Relaxed structures: I4/mcm Ir3Si(110) on F-43m AlAs(110)

3 cells of Ir3Si(110) on 4 of AlAs(110), with [001] along [1-10]; the film is strained by +2.2% and +0.7% in the plane and −0.8% along its normal. The learned potential PET-MAD placed the film on the substrate, for up to three pairs of terminations. DFT then relaxed up to 6 Å on each side of the interface, with the rest of the substrate held and the rest of the film rigid, and the same atoms of each slab alone.

The interface (36 Al, 36 As, 72 Ir and 24 Si atoms), relaxed in r2SCAN+rVV10:
168
Lattice="-8.0146 0 0 -4.0073 -11.3344 0 0 0 44.8" pbc="T T F"
As -10.022 -7.254 7.124
As -6.015 -7.254 7.124
As -6.015 -1.587 7.124
As -2.008 -1.587 7.124
Al -8.018 -6.096 7.803
Al -4.011 -6.096 7.803
Al -8.018 -0.429 7.803
Al -4.011 -0.429 7.803
Al -10.018 -8.486 9.246
Al -6.01 -8.486 9.246
Al -6.01 -2.819 9.246
Al -2.003 -2.819 9.246
As -8.015 -9.909 9.359
As -4.008 -9.909 9.359
As -8.015 -4.242 9.359
As -4.008 -4.242 9.359
As -10.017 -7.112 11.322
As -6.01 -7.112 11.322
As -6.01 -1.445 11.322
As -2.003 -1.445 11.322
Al -8.013 -5.682 11.362
Al -4.006 -5.682 11.362
Al -8.013 -0.015 11.362
Al -4.006 -0.015 11.362
As -8.015 -9.918 13.345
As -4.007 -9.918 13.345
Al -10.018 -8.501 13.345
Al -6.011 -8.501 13.345
As -8.015 -4.25 13.345
As -4.007 -4.25 13.345
Al -6.011 -2.834 13.345
Al -2.004 -2.834 13.345
As -10.018 -7.084 15.349
As -6.011 -7.084 15.349
Al -8.015 -5.667 15.349
Al -4.007 -5.667 15.349
As -6.011 -1.417 15.349
As -2.004 -1.417 15.349
Al -4.007 0 15.349
Al 0 0 15.349
As -8.015 -9.918 17.352
As -4.007 -9.918 17.352
Al -10.018 -8.501 17.352
Al -6.011 -8.501 17.352
As -8.015 -4.25 17.352
As -4.007 -4.25 17.352
Al -6.011 -2.834 17.352
Al -2.004 -2.834 17.352
As -10.026 -7.048 19.342
Al -7.981 -5.716 19.28
Al -4.062 -5.679 19.317
As -6.051 -1.321 19.296
Al -0.119 -0.053 19.301
Al -3.954 -0.015 19.338
As -5.999 -7.13 19.419
As -2.056 -1.549 19.481
As -4.011 -9.867 21.187
As -7.865 -9.778 21.22
Al -6.07 -2.793 21.194
Al -9.997 -8.505 21.299
As -8.035 -4.338 21.256
As -4.178 -4.287 21.313
Al -2.071 -3.041 21.616
Al -5.834 -8.247 21.678
Al -9.338 -5.286 23.229
As -1.619 -1.25 23.327
Al -7.493 -10.754 23.386
Al -3.826 -10.708 23.417
As -3.178 -7.321 23.415
Al -5.461 -4.933 23.378
As -7.876 -7.319 23.456
As -5.678 -1.769 23.453
Ir -5.544 -7.274 24.075
Ir -9.653 -10.871 24.53
Ir -1.675 -3.348 24.472
Ir -7.657 -1.462 24.941
Ir -3.617 -1.44 24.927
Ir -7.547 -5.285 24.977
Ir -3.548 -5.329 24.952
Ir -7.627 -9.037 25.066
Ir -3.562 -9.011 25.111
Ir -5.59 -3.364 25.345
Ir -5.617 -10.881 25.382
Ir -9.583 -7.144 25.467
Ir -5.625 -8.499 26.731
Si -3.575 -3.358 26.701
Si -7.605 -3.331 26.737
Si -7.608 -11.019 26.831
Si -11.609 -10.937 26.814
Ir -9.55 -9.517 26.834
Si -7.538 -7.014 26.841
Ir -5.523 -5.703 26.75
Ir -9.593 -4.734 26.766
Ir -1.601 -1.929 26.788
Ir -5.636 -0.985 26.752
Si -3.604 -7.09 26.881
Ir -5.594 -10.873 28.146
Ir -5.579 -3.337 28.103
Ir -9.566 -7.121 28.169
Ir -7.58 -8.999 28.647
Ir -3.589 -9.001 28.555
Ir -7.58 -5.213 28.573
Ir -3.569 -5.22 28.625
Ir -7.601 -1.462 28.626
Ir -3.596 -1.446 28.592
Ir -9.606 -10.9 29.098
Ir -5.583 -7.111 29.078
Ir -1.585 -3.337 29.086
Si -11.612 -10.942 30.443
Si -7.572 -10.851 30.434
Ir -5.527 -9.495 30.439
Ir -9.649 -8.52 30.438
Si -7.605 -7.164 30.443
Si -3.565 -7.073 30.434
Ir -9.534 -5.717 30.439
Ir -5.642 -4.742 30.438
Si -3.597 -3.386 30.443
Si -7.572 -3.294 30.434
Ir -5.527 -1.939 30.439
Ir -1.634 -0.963 30.438
Ir -9.586 -10.897 31.792
Ir -5.579 -7.119 31.792
Ir -1.572 -3.341 31.792
Ir -7.587 -9.009 32.224
Ir -3.579 -5.231 32.224
Ir -7.587 -1.453 32.224
Ir -3.579 -9.014 32.318
Ir -7.587 -5.236 32.318
Ir -3.579 -1.458 32.318
Ir -5.588 -10.896 32.752
Ir -9.596 -7.118 32.752
Ir -5.588 -3.34 32.752
Si -11.551 -10.869 34.039
Si -7.543 -7.091 34.039
Si -3.536 -3.312 34.039
Si -7.626 -10.934 34.054
Ir -9.549 -9.489 34.114
Ir -5.621 -8.531 34.114
Si -3.619 -7.155 34.054
Ir -5.541 -5.711 34.114
Ir -9.628 -4.753 34.114
Si -7.626 -3.377 34.054
Ir -1.534 -1.933 34.114
Ir -5.621 -0.974 34.114
Ir -5.571 -10.899 35.453
Ir -9.578 -7.121 35.453
Ir -5.571 -3.343 35.453
Ir -7.58 -9.016 35.943
Ir -3.572 -9.008 35.89
Ir -7.58 -5.23 35.89
Ir -3.573 -5.238 35.943
Ir -7.58 -1.46 35.943
Ir -3.572 -1.452 35.89
Ir -9.588 -10.898 36.511
Ir -5.581 -7.12 36.511
Ir -1.573 -3.342 36.511
Si -11.707 -10.915 37.567
Si -7.459 -10.891 37.558
Si -7.7 -7.137 37.567
Si -3.452 -7.113 37.558
Si -3.693 -3.359 37.567
Si -7.459 -3.335 37.558
Ir -5.551 -9.492 37.733
Ir -9.606 -8.528 37.736
Ir -9.559 -5.714 37.733
Ir -5.599 -4.75 37.736
Ir -5.551 -1.936 37.733
Ir -1.591 -0.972 37.736

The strained slab of I4/mcm Ir3Si(110) alone (72 Ir and 24 Si atoms), relaxed in r2SCAN+rVV10:
96
Lattice="-8.0146 0 0 -4.0073 -11.3344 0 0 0 26.88" pbc="T T F"
Ir -8.986 -10.892 6.917
Ir -6.72 -6.496 7.035
Ir -2.712 -3.932 7.009
Ir -4.153 -5.994 7.071
Ir -8.168 -4.453 7.084
Ir -7.628 -8.848 7.347
Ir -3.624 -8.615 7.297
Ir -7.568 -1.872 7.286
Ir -3.585 -1.575 7.358
Ir -9.582 -6.892 7.643
Ir -5.523 -3.583 7.624
Si -11.274 -10.907 7.713
Ir -5.645 -10.872 7.733
Ir -9.681 -9.425 9.006
Ir -5.675 -1.024 9.012
Ir -5.597 -8.586 9.063
Ir -1.543 -1.842 9.067
Si -7.688 -10.892 9.158
Si -3.613 -7.187 9.179
Si -7.548 -7.133 9.205
Ir -5.541 -5.754 9.166
Ir -9.599 -4.686 9.154
Si -7.621 -3.301 9.182
Si -3.535 -3.264 9.193
Ir -5.543 -10.887 10.389
Ir -9.608 -7.094 10.39
Ir -5.593 -3.351 10.382
Ir -3.608 -1.41 10.84
Ir -7.623 -9.034 10.871
Ir -3.594 -8.997 10.888
Ir -7.6 -5.232 10.89
Ir -3.593 -5.215 10.948
Ir -7.593 -1.449 10.925
Ir -9.643 -10.888 11.327
Ir -5.616 -7.136 11.391
Ir -1.603 -3.309 11.385
Si -11.626 -10.935 12.73
Si -7.586 -10.844 12.721
Ir -5.541 -9.488 12.725
Ir -9.663 -8.512 12.725
Si -7.618 -7.157 12.73
Si -3.578 -7.065 12.721
Ir -9.548 -5.71 12.725
Ir -5.655 -4.734 12.725
Si -3.611 -3.379 12.73
Si -7.586 -3.287 12.721
Ir -5.541 -1.932 12.725
Ir -1.648 -0.956 12.725
Ir -9.6 -10.89 14.078
Ir -5.593 -7.112 14.078
Ir -1.586 -3.333 14.078
Ir -7.6 -9.002 14.51
Ir -3.593 -5.224 14.51
Ir -7.6 -1.446 14.51
Ir -3.593 -9.007 14.604
Ir -7.6 -5.229 14.604
Ir -3.593 -1.45 14.604
Ir -5.602 -10.889 15.038
Ir -9.61 -7.111 15.038
Ir -5.602 -3.333 15.038
Si -11.564 -10.862 16.326
Si -7.64 -10.926 16.341
Si -7.557 -7.084 16.326
Si -3.633 -7.148 16.341
Si -7.64 -3.37 16.341
Si -3.55 -3.305 16.326
Ir -9.562 -9.482 16.4
Ir -5.634 -8.524 16.4
Ir -5.555 -5.704 16.4
Ir -9.642 -4.745 16.4
Ir -1.548 -1.926 16.4
Ir -5.635 -0.967 16.4
Ir -5.585 -10.892 17.74
Ir -9.592 -7.114 17.74
Ir -5.585 -3.336 17.74
Ir -7.594 -9.009 18.229
Ir -3.586 -9.001 18.176
Ir -7.593 -5.223 18.176
Ir -3.587 -5.231 18.229
Ir -7.594 -1.453 18.229
Ir -3.586 -1.444 18.176
Ir -9.602 -10.891 18.798
Ir -5.594 -7.113 18.798
Ir -1.587 -3.335 18.798
Si -7.473 -10.884 19.844
Si -3.466 -7.106 19.844
Si -7.473 -3.328 19.844
Si -11.721 -10.908 19.854
Si -7.714 -7.13 19.854
Si -3.707 -3.352 19.854
Ir -5.565 -9.485 20.019
Ir -9.62 -8.521 20.023
Ir -9.572 -5.707 20.019
Ir -5.612 -4.743 20.023
Ir -5.565 -1.929 20.019
Ir -1.605 -0.965 20.023

The interface (36 Al, 36 As, 72 Ir and 24 Si atoms), relaxed in r2SCAN+rVV10:
168
Lattice="-8.0146 0 0 -4.0073 -11.3344 0 0 0 44.8" pbc="T T F"
As -10.022 -7.254 6.571
As -6.015 -7.254 6.571
As -6.015 -1.587 6.571
As -2.008 -1.587 6.571
Al -8.018 -6.096 7.25
Al -4.011 -6.096 7.25
Al -8.018 -0.429 7.25
Al -4.011 -0.429 7.25
Al -10.018 -8.486 8.693
Al -6.01 -8.486 8.693
Al -6.01 -2.819 8.693
Al -2.003 -2.819 8.693
As -8.015 -9.909 8.806
As -4.008 -9.909 8.806
As -8.015 -4.242 8.806
As -4.008 -4.242 8.806
As -10.017 -7.112 10.769
As -6.01 -7.112 10.769
Al -8.013 -5.682 10.809
Al -4.006 -5.682 10.809
As -6.01 -1.445 10.769
As -2.003 -1.445 10.769
Al -8.013 -0.015 10.809
Al -4.006 -0.015 10.809
As -8.015 -9.918 12.792
As -4.007 -9.918 12.792
Al -10.018 -8.501 12.792
Al -6.011 -8.501 12.792
As -8.015 -4.25 12.792
As -4.007 -4.25 12.792
Al -6.011 -2.834 12.792
Al -2.004 -2.834 12.792
As -10.018 -7.084 14.796
As -6.011 -7.084 14.796
Al -8.015 -5.667 14.796
Al -4.007 -5.667 14.796
As -6.011 -1.417 14.796
As -2.004 -1.417 14.796
Al -4.007 0 14.796
Al 0 0 14.796
As -8.015 -9.918 16.799
As -4.007 -9.918 16.799
Al -10.018 -8.501 16.799
Al -6.011 -8.501 16.799
As -8.015 -4.25 16.799
As -4.007 -4.25 16.799
Al -6.011 -2.834 16.799
Al -2.004 -2.834 16.799
Al -4.103 -5.877 18.645
Al -7.888 -5.885 18.651
As -5.999 -1.318 18.732
Al -3.998 -11.272 18.815
As -10.004 -7.125 18.826
As -2.017 -1.292 18.806
Al -8.038 -11.232 18.857
As -5.994 -7.362 18.974
As -7.976 -4.279 20.445
As -3.931 -4.287 20.453
Al -5.955 -2.939 20.507
Al -1.933 -2.904 20.598
Al -10.005 -8.353 20.948
As -3.875 -10.028 20.989
As -8.193 -10.08 21.094
Al -5.965 -9.472 22.155
Al -10.165 -11.165 22.383
Al -3.921 -4.974 22.738
Al -7.957 -4.504 22.838
As -6.137 -2.753 22.97
As -10.253 -7.02 23.199
As -1.848 -2.503 23.207
As -5.774 -6.532 23.296
Ir -4.005 -10.414 24.118
Ir -8.02 -6.582 24.081
Al -8.005 -10.444 24.216
Ir -4.043 -2.987 24.176
Ir -1.966 -4.745 24.323
Ir -6.157 -8.659 24.378
Ir -5.835 -0.915 24.478
Si -4.049 -8.661 25.747
Ir -10.18 -7.185 25.687
Ir -1.842 -2.344 25.698
Si -7.964 -0.878 25.718
Ir -6.088 -10.948 25.79
Ir -9.936 -9.918 25.777
Ir -5.902 -6.196 25.76
Si -4.061 -4.72 25.838
Ir -6.14 -3.375 25.805
Si -8.104 -8.399 25.909
Si -7.966 -4.898 25.871
Si -3.912 -1.106 25.971
Ir -6.012 -8.554 27.129
Ir -2.013 -4.783 27.083
Ir -6.042 -0.983 27.168
Ir -4.023 -10.453 27.648
Ir -8.026 -10.436 27.617
Ir -8.032 -6.662 27.635
Ir -4.007 -6.68 27.622
Ir -8.048 -2.883 27.644
Ir -4.023 -2.911 27.591
Ir -10.029 -8.539 28.064
Ir -6.024 -4.784 28.078
Ir -2.031 -1.018 28.065
Ir -6.037 -9.953 29.449
Si -4.026 -8.56 29.43
Ir -6.013 -7.175 29.441
Ir -10.022 -6.16 29.432
Ir -2.045 -3.397 29.434
Si -8.025 -1.006 29.427
Ir -10.023 -10.933 29.454
Si -8.024 -8.572 29.464
Si -4.019 -4.832 29.453
Si -8.037 -4.719 29.454
Ir -6.035 -2.386 29.452
Si -4.029 -0.989 29.46
Ir -10.031 -8.555 30.79
Ir -6.024 -4.777 30.79
Ir -2.017 -0.999 30.79
Ir -4.024 -10.446 31.222
Ir -8.031 -6.668 31.222
Ir -4.024 -2.89 31.222
Ir -8.031 -10.45 31.316
Ir -4.024 -6.672 31.316
Ir -8.031 -2.894 31.316
Ir -6.033 -8.555 31.75
Ir -2.026 -4.777 31.75
Ir -6.034 -0.999 31.75
Ir -5.972 -10.932 33.103
Ir -10.094 -9.956 33.102
Si -8.05 -8.601 33.107
Si -4.01 -8.509 33.098
Ir -9.979 -7.154 33.103
Ir -6.087 -6.178 33.102
Si -4.042 -4.822 33.107
Si -8.017 -4.731 33.098
Ir -5.972 -3.376 33.103
Ir -2.079 -2.4 33.102
Si -8.05 -1.044 33.107
Si -4.01 -0.953 33.098
Ir -6.022 -8.557 34.444
Ir -2.015 -4.779 34.444
Ir -6.022 -1.001 34.444
Ir -8.031 -10.44 34.846
Ir -4.024 -6.662 34.846
Ir -8.031 -2.884 34.846
Ir -4.022 -10.451 35.015
Ir -8.03 -6.673 35.015
Ir -4.022 -2.895 35.015
Ir -10.04 -8.555 35.39
Ir -6.033 -4.777 35.39
Ir -2.025 -0.999 35.39
Ir -10.022 -10.935 36.751
Ir -6.034 -9.961 36.752
Si -4.069 -8.61 36.782
Si -7.98 -8.512 36.772
Ir -6.015 -7.157 36.751
Ir -10.041 -6.183 36.752
Si -8.077 -4.832 36.782
Si -3.973 -4.734 36.772
Ir -2.008 -3.379 36.751
Ir -6.034 -2.405 36.752
Si -4.069 -1.054 36.782
Si -7.98 -0.956 36.772
Ir -10.03 -8.558 38.026
Ir -6.023 -4.78 38.026
Ir -2.015 -1.002 38.026
Ir -8.03 -10.451 38.283
Ir -4.022 -6.672 38.283
Ir -8.03 -2.894 38.283

The strained slab of I4/mcm Ir3Si(110) alone (72 Ir and 24 Si atoms), relaxed in r2SCAN+rVV10:
96
Lattice="-8.0146 0 0 -4.0073 -11.3344 0 0 0 28" pbc="T T F"
Ir -4.004 -10.454 7.018
Ir -8.012 -6.676 7.018
Ir -4.004 -2.898 7.018
Ir -6.008 -8.564 7.239
Ir -2 -4.786 7.239
Ir -6.006 -1.008 7.239
Ir -6.021 -10.942 8.493
Ir -10.003 -9.964 8.493
Si -8.057 -8.586 8.527
Si -3.962 -8.544 8.531
Ir -10.029 -7.164 8.492
Ir -5.995 -6.187 8.493
Si -7.969 -4.767 8.531
Si -4.049 -4.808 8.526
Ir -6.021 -3.386 8.493
Ir -1.987 -2.408 8.492
Si -8.056 -1.03 8.525
Si -3.961 -0.989 8.532
Ir -6.012 -8.564 9.86
Ir -2.005 -4.786 9.86
Ir -6.013 -1.007 9.86
Ir -8.013 -10.455 10.273
Ir -4.006 -6.677 10.274
Ir -8.013 -2.899 10.274
Ir -4.006 -10.45 10.379
Ir -8.014 -6.673 10.378
Ir -4.006 -2.894 10.378
Ir -10.015 -8.563 10.823
Ir -6.008 -4.785 10.823
Ir -2.001 -1.007 10.823
Ir -9.992 -10.955 12.158
Ir -6.036 -9.95 12.158
Si -8.006 -8.556 12.185
Si -4.012 -8.572 12.186
Ir -5.985 -7.177 12.158
Ir -10.042 -6.172 12.158
Si -8.02 -4.794 12.186
Si -3.998 -4.778 12.185
Ir -1.978 -3.398 12.158
Ir -6.035 -2.394 12.158
Si -8.006 -0.999 12.185
Si -4.012 -1.016 12.186
Ir -10.015 -8.562 13.521
Ir -6.007 -4.784 13.521
Ir -2 -1.006 13.521
Ir -8.015 -10.457 14.047
Ir -4.008 -10.453 13.953
Ir -8.015 -6.675 13.953
Ir -4.007 -6.679 14.047
Ir -8.015 -2.901 14.047
Ir -4.008 -2.897 13.953
Ir -6.017 -8.562 14.481
Ir -2.009 -4.784 14.481
Ir -6.017 -1.006 14.481
Ir -5.955 -10.939 15.833
Ir -10.077 -9.963 15.833
Si -8.033 -8.608 15.838
Si -3.993 -8.516 15.829
Ir -9.962 -7.161 15.833
Ir -6.07 -6.185 15.833
Si -4.026 -4.83 15.838
Si -8 -4.738 15.829
Ir -5.955 -3.383 15.833
Ir -2.063 -2.407 15.833
Si -8.033 -1.052 15.838
Si -3.993 -0.96 15.829
Ir -6.005 -8.564 17.175
Ir -1.998 -4.786 17.175
Ir -6.005 -1.008 17.175
Ir -8.014 -10.448 17.576
Ir -4.007 -6.669 17.576
Ir -8.014 -2.891 17.576
Ir -4.006 -10.459 17.746
Ir -8.013 -6.681 17.746
Ir -4.006 -2.902 17.746
Ir -10.023 -8.562 18.121
Ir -6.016 -4.784 18.121
Ir -2.009 -1.006 18.121
Ir -10.005 -10.943 19.482
Ir -6.017 -9.968 19.483
Si -4.053 -8.617 19.513
Si -7.964 -8.519 19.503
Ir -5.998 -7.165 19.482
Ir -10.024 -6.19 19.483
Si -8.06 -4.839 19.513
Si -3.956 -4.741 19.503
Ir -1.991 -3.386 19.482
Ir -6.017 -2.412 19.483
Si -4.053 -1.061 19.513
Si -7.964 -0.963 19.503
Ir -10.013 -8.566 20.756
Ir -6.006 -4.787 20.756
Ir -1.999 -1.009 20.756
Ir -8.013 -10.458 21.013
Ir -4.006 -6.68 21.013
Ir -8.013 -2.902 21.013

The interface (36 Al, 36 As, 72 Ir and 24 Si atoms), relaxed in r2SCAN+rVV10:
168
Lattice="-8.0146 0 0 -4.0073 -11.3344 0 0 0 44.8" pbc="T T F"
As -10.022 -7.254 6.814
As -6.015 -7.254 6.814
As -6.015 -1.587 6.814
As -2.008 -1.587 6.814
Al -8.018 -6.096 7.493
Al -4.011 -6.096 7.493
Al -8.018 -0.429 7.493
Al -4.011 -0.429 7.493
Al -10.018 -8.486 8.936
Al -6.01 -8.486 8.936
Al -6.01 -2.819 8.936
Al -2.003 -2.819 8.936
As -8.015 -9.909 9.049
As -4.008 -9.909 9.049
As -8.015 -4.242 9.049
As -4.008 -4.242 9.049
As -10.017 -7.112 11.012
As -6.01 -7.112 11.012
As -6.01 -1.445 11.012
As -2.003 -1.445 11.012
Al -8.013 -5.682 11.052
Al -4.006 -5.682 11.052
Al -8.013 -0.015 11.052
Al -4.006 -0.015 11.052
As -8.015 -9.918 13.035
As -4.007 -9.918 13.035
Al -10.018 -8.501 13.035
Al -6.011 -8.501 13.035
As -8.015 -4.25 13.035
As -4.007 -4.25 13.035
Al -6.011 -2.834 13.035
Al -2.004 -2.834 13.035
As -10.018 -7.084 15.039
As -6.011 -7.084 15.039
Al -8.015 -5.667 15.039
Al -4.007 -5.667 15.039
As -6.011 -1.417 15.039
As -2.004 -1.417 15.039
Al -4.007 0 15.039
Al 0 0 15.039
As -8.015 -9.918 17.042
As -4.007 -9.918 17.042
Al -10.018 -8.501 17.042
Al -6.011 -8.501 17.042
As -8.015 -4.25 17.042
As -4.007 -4.25 17.042
Al -6.011 -2.834 17.042
Al -2.004 -2.834 17.042
Al -12.004 -11.322 19.039
As -10.057 -7.079 19.012
Al -8.037 -5.731 18.988
As -5.98 -1.401 19.028
As -2.036 -1.329 18.991
Al -8.052 -11.262 19.086
As -6.042 -7.151 19.137
Al -4.04 -5.692 19.065
As -8.046 -4.093 20.775
Al -5.879 -2.952 20.912
As -3.983 -9.92 21.033
Al -10.004 -8.418 21.036
Al -2.122 -2.739 20.953
As -3.925 -4.386 21.14
As -8.137 -9.955 21.201
Al -6.024 -8.598 21.2
Al -7.993 -4.899 22.99
As -6.372 -1.947 23.03
As -2.248 -1.226 22.968
Al -8.016 -0.068 23.015
As -9.556 -6.895 23.054
As -5.468 -7.239 23.226
Al -9.201 -10.775 23.381
Al -3.272 -4.937 23.556
Ir -3.317 -7.345 24.78
Ir -7.312 -6.514 24.768
Ir -7.195 -3.528 24.846
Ir -3.047 -2.708 24.832
Ir -7.309 -11.235 24.882
Ir -11.17 -10.168 24.91
Si -5.187 -8.931 24.987
Si -5.077 -1.434 25.092
Si -9.371 -8.738 25.251
Si -5.498 -4.99 25.38
Si -1.287 -1.226 25.369
Si -9.035 -4.885 25.451
Ir -7.233 -8.821 26.177
Ir -3.26 -5.022 26.166
Ir -7.155 -1.2 26.262
Ir -5.259 -6.957 26.695
Ir -9.203 -10.68 26.808
Ir -5.197 -10.635 26.774
Ir -9.255 -6.886 26.755
Ir -5.166 -3.089 26.809
Ir -1.172 -3.068 26.897
Ir -3.227 -8.747 27.274
Ir -7.211 -5.002 27.271
Ir -3.176 -1.214 27.302
Ir -11.193 -11.154 28.599
Ir -7.223 -10.16 28.598
Ir -7.213 -7.408 28.576
Ir -3.252 -6.384 28.569
Ir -3.191 -3.605 28.607
Ir -7.206 -2.593 28.623
Si -9.209 -8.799 28.66
Si -5.236 -8.778 28.7
Si -5.183 -4.995 28.718
Si -5.216 -1.206 28.684
Si -1.164 -1.169 28.733
Si -9.264 -5.023 28.753
Ir -3.201 -8.771 29.975
Ir -7.208 -4.993 29.975
Ir -3.201 -1.215 29.975
Ir -5.208 -10.662 30.407
Ir -9.216 -6.884 30.407
Ir -5.208 -3.106 30.407
Ir -9.215 -10.666 30.501
Ir -5.208 -6.888 30.501
Ir -1.201 -3.11 30.501
Ir -7.217 -8.771 30.934
Ir -3.21 -4.993 30.934
Ir -7.217 -1.215 30.934
Ir -7.156 -11.148 32.287
Ir -11.278 -10.172 32.287
Si -9.233 -8.817 32.292
Si -5.193 -8.725 32.282
Ir -3.148 -7.37 32.287
Ir -7.271 -6.394 32.287
Si -5.226 -5.039 32.292
Si -9.201 -4.947 32.282
Ir -7.156 -3.592 32.287
Ir -3.263 -2.616 32.287
Si -1.219 -1.26 32.292
Si -5.193 -1.169 32.282
Ir -7.209 -8.774 33.623
Ir -3.202 -4.996 33.623
Ir -7.209 -1.218 33.623
Ir -9.215 -10.661 34.053
Ir -5.208 -10.668 34.138
Ir -9.215 -6.89 34.138
Ir -5.208 -6.883 34.053
Ir -5.208 -3.111 34.138
Ir -1.201 -3.105 34.053
Ir -3.206 -8.774 34.611
Ir -7.213 -4.995 34.611
Ir -3.206 -1.217 34.611
Ir -11.183 -11.106 35.888
Ir -7.241 -10.22 35.89
Ir -7.176 -7.328 35.888
Ir -3.234 -6.442 35.89
Ir -3.169 -3.55 35.888
Ir -7.241 -2.664 35.89
Si -5.247 -8.802 36.05
Si -9.166 -8.743 36.054
Si -9.254 -5.023 36.05
Si -5.159 -4.965 36.054
Si -5.247 -1.245 36.05
Si -1.152 -1.187 36.054
Ir -3.197 -8.775 37.301
Ir -7.204 -4.997 37.301
Ir -3.197 -1.219 37.301
Ir -9.21 -10.674 37.642
Ir -5.205 -10.659 37.625
Ir -9.212 -6.881 37.625
Ir -5.203 -6.895 37.642
Ir -5.205 -3.103 37.625
Ir -1.195 -3.117 37.642
Ir -7.216 -8.771 38.003
Ir -3.208 -4.993 38.003
Ir -7.216 -1.215 38.003

The strained slab of I4/mcm Ir3Si(110) alone (72 Ir and 24 Si atoms), relaxed in r2SCAN+rVV10:
96
Lattice="-8.0146 0 0 -4.0073 -11.3344 0 0 0 26.88" pbc="T T F"
Ir -7.232 -11.138 6.956
Ir -11.27 -10.169 6.955
Ir -3.22 -7.36 6.956
Ir -7.269 -6.391 6.955
Ir -7.225 -3.582 6.956
Ir -3.259 -2.613 6.955
Si -9.354 -8.775 7.096
Si -5.136 -8.754 7.1
Si -9.146 -4.973 7.098
Si -5.348 -5 7.098
Si -5.14 -1.197 7.097
Si -1.343 -1.218 7.1
Ir -7.247 -8.764 8.158
Ir -3.24 -4.986 8.158
Ir -7.247 -1.208 8.158
Ir -5.244 -6.874 8.749
Ir -1.236 -3.098 8.749
Ir -9.251 -10.653 8.752
Ir -5.244 -10.654 8.785
Ir -9.251 -6.876 8.788
Ir -5.243 -3.097 8.788
Ir -3.242 -8.764 9.213
Ir -7.248 -4.986 9.213
Ir -3.24 -1.208 9.213
Ir -11.223 -11.149 10.566
Ir -7.279 -10.157 10.567
Si -5.265 -8.79 10.613
Si -9.227 -8.739 10.607
Ir -7.214 -7.371 10.566
Ir -3.272 -6.379 10.567
Si -9.273 -5.013 10.612
Si -5.22 -4.96 10.608
Ir -3.207 -3.593 10.566
Ir -7.279 -2.601 10.567
Si -5.266 -1.234 10.612
Si -1.212 -1.182 10.609
Ir -3.236 -8.764 11.919
Ir -7.243 -4.986 11.919
Ir -3.236 -1.208 11.919
Ir -9.251 -10.659 12.445
Ir -5.243 -10.655 12.351
Ir -9.251 -6.876 12.351
Ir -5.243 -6.881 12.445
Ir -5.243 -3.098 12.351
Ir -1.236 -3.103 12.445
Ir -7.253 -8.763 12.879
Ir -3.245 -4.985 12.879
Ir -7.253 -1.207 12.879
Ir -7.191 -11.14 14.231
Ir -11.313 -10.165 14.231
Si -9.269 -8.809 14.236
Si -5.229 -8.717 14.226
Ir -3.184 -7.362 14.231
Ir -7.306 -6.387 14.231
Si -5.261 -5.031 14.236
Si -9.236 -4.939 14.226
Ir -7.191 -3.584 14.231
Ir -3.298 -2.608 14.231
Si -1.254 -1.253 14.236
Si -5.229 -1.161 14.226
Ir -7.244 -8.767 15.567
Ir -3.237 -4.989 15.567
Ir -7.244 -1.21 15.567
Ir -9.25 -10.653 15.997
Ir -5.243 -6.875 15.997
Ir -1.236 -3.097 15.997
Ir -5.243 -10.66 16.082
Ir -9.25 -6.882 16.082
Ir -5.243 -3.104 16.082
Ir -3.241 -8.766 16.555
Ir -7.248 -4.988 16.555
Ir -3.241 -1.21 16.555
Ir -11.218 -11.098 17.832
Ir -7.276 -10.213 17.834
Ir -7.211 -7.32 17.832
Ir -3.269 -6.435 17.834
Ir -3.204 -3.542 17.832
Ir -7.277 -2.656 17.834
Si -5.282 -8.794 17.994
Si -9.201 -8.736 17.998
Si -9.289 -5.016 17.994
Si -5.194 -4.958 17.998
Si -5.282 -1.238 17.994
Si -1.187 -1.179 17.998
Ir -3.232 -8.768 19.245
Ir -7.239 -4.989 19.245
Ir -3.232 -1.211 19.245
Ir -9.245 -10.666 19.586
Ir -5.24 -10.652 19.569
Ir -9.248 -6.873 19.569
Ir -5.238 -6.888 19.586
Ir -5.24 -3.095 19.569
Ir -1.23 -3.11 19.586
Ir -7.251 -8.763 19.948
Ir -3.244 -4.985 19.948
Ir -7.251 -1.207 19.948
